Relaxed crystal structures

KFePdF6 (P312), relaxed in r2SCAN+U:
{"group": "P312", "cell": {"a": 5.548, "c": 5.529}, "sites": [["K", "1a", 0, 0, 0], ["Fe", "1d", "1/3", "2/3", 0.5], ["Pd", "1f", "2/3", "1/3", 0.5], ["F", "6l", 0.3546, 0.3857, 0.3044]]}

NaFePdF6 (P312), relaxed in r2SCAN+U:
{"group": "P312", "cell": {"a": 5.429, "c": 4.762}, "sites": [["Na", "1a", 0, 0, 0], ["Fe", "1d", "1/3", "2/3", 0.5], ["Pd", "1f", "2/3", "1/3", 0.5], ["F", "6l", 0.3366, 0.3687, 0.2738]]}

AgFePdF6 (P312), relaxed in r2SCAN+U:
{"group": "P312", "cell": {"a": 5.543, "c": 4.879}, "sites": [["Ag", "1a", 0, 0, 0], ["Fe", "1d", "1/3", "2/3", 0.5], ["Pd", "1f", "2/3", "1/3", 0.5], ["F", "6l", 0.3488, 0.3796, 0.2819]]}

NaAgFeF6 (C2), relaxed in r2SCAN+U:
{"group": "C2", "cell": {"a": 5.718, "b": 9.299, "c": 4.703, "beta": 92.73}, "sites": [["Fe", "2a", 0, 0, 0], ["Ag", "2a", 0, 0.341, 0], ["Na", "2b", 0, 0.6722, 0.5], ["F", "4c", 0.8648, 0.8614, 0.753], ["F", "4c", 0.8562, 0.1614, 0.7754], ["F", "4c", 0.2953, 1.0045, 0.7925]]}

NaFePdF6 (R3), relaxed in r2SCAN+U:
{"group": "R3", "cell": {"a": 5.459, "c": 14.669}, "sites": [["Fe", "3a", 0, 0, 0.9126], ["Pd", "3a", 0, 0, 0.1065], ["Na", "3a", 0, 0, 0.4157], ["F", "9b", 0.2607, 0.9701, 0], ["F", "9b", 0.3704, 0.3352, 0.175]]}

FeSbF8 (C2/m), relaxed in r2SCAN:
{"group": "C2/m", "cell": {"a": 9.645, "b": 5.774, "c": 4.84, "beta": 91.27}, "sites": [["Fe", "2a", 0, 0, 0], ["Sb", "2d", 0, 0.5, 0.5], ["F", "4i", 0.1556, 0, 0.2024], ["F", "4i", 0.3388, 0, 0.6993], ["F", "8j", 0.0741, 0.2637, 0.7447]]}

LiFePdF6 (P312), relaxed in r2SCAN+U:
{"group": "P312", "cell": {"a": 5.279, "c": 4.446}, "sites": [["Li", "1a", 0, 0, 0], ["Fe", "1d", "1/3", "2/3", 0.5], ["Pd", "1f", "2/3", "1/3", 0.5], ["F", "6l", 0.3189, 0.3513, 0.2569]]}

LiAgFeF6 (C2), relaxed in r2SCAN+U:
{"group": "C2", "cell": {"a": 5.608, "b": 9.189, "c": 4.584, "beta": 99.51}, "sites": [["Fe", "2a", 0, 0, 0], ["Ag", "2a", 0, 0.3388, 0], ["Li", "2b", 0, 0.7177, 0.5], ["F", "4c", 0.8567, 0.8521, 0.7383], ["F", "4c", 0.8224, 0.161, 0.7596], ["F", "4c", 0.2774, 0.0053, 0.794]]}

CsFeF4 (I-42m), relaxed in r2SCAN+U:
{"group": "I-42m", "cell": {"a": 6.084, "c": 7.727}, "sites": [["Cs", "2a", 0, 0, 0], ["Fe", "2b", 0, 0, 0.5], ["F", "8i", 0.1702, 0.1702, 0.3601]]}

NaFePdF6 (P312), relaxed in r2SCAN:
{"group": "P312", "cell": {"a": 5.467, "c": 4.69}, "sites": [["Na", "1a", 0, 0, 0], ["Fe", "1d", "1/3", "2/3", 0.5], ["Pd", "1f", "2/3", "1/3", 0.5], ["F", "6l", 0.3395, 0.3709, 0.2744]]}
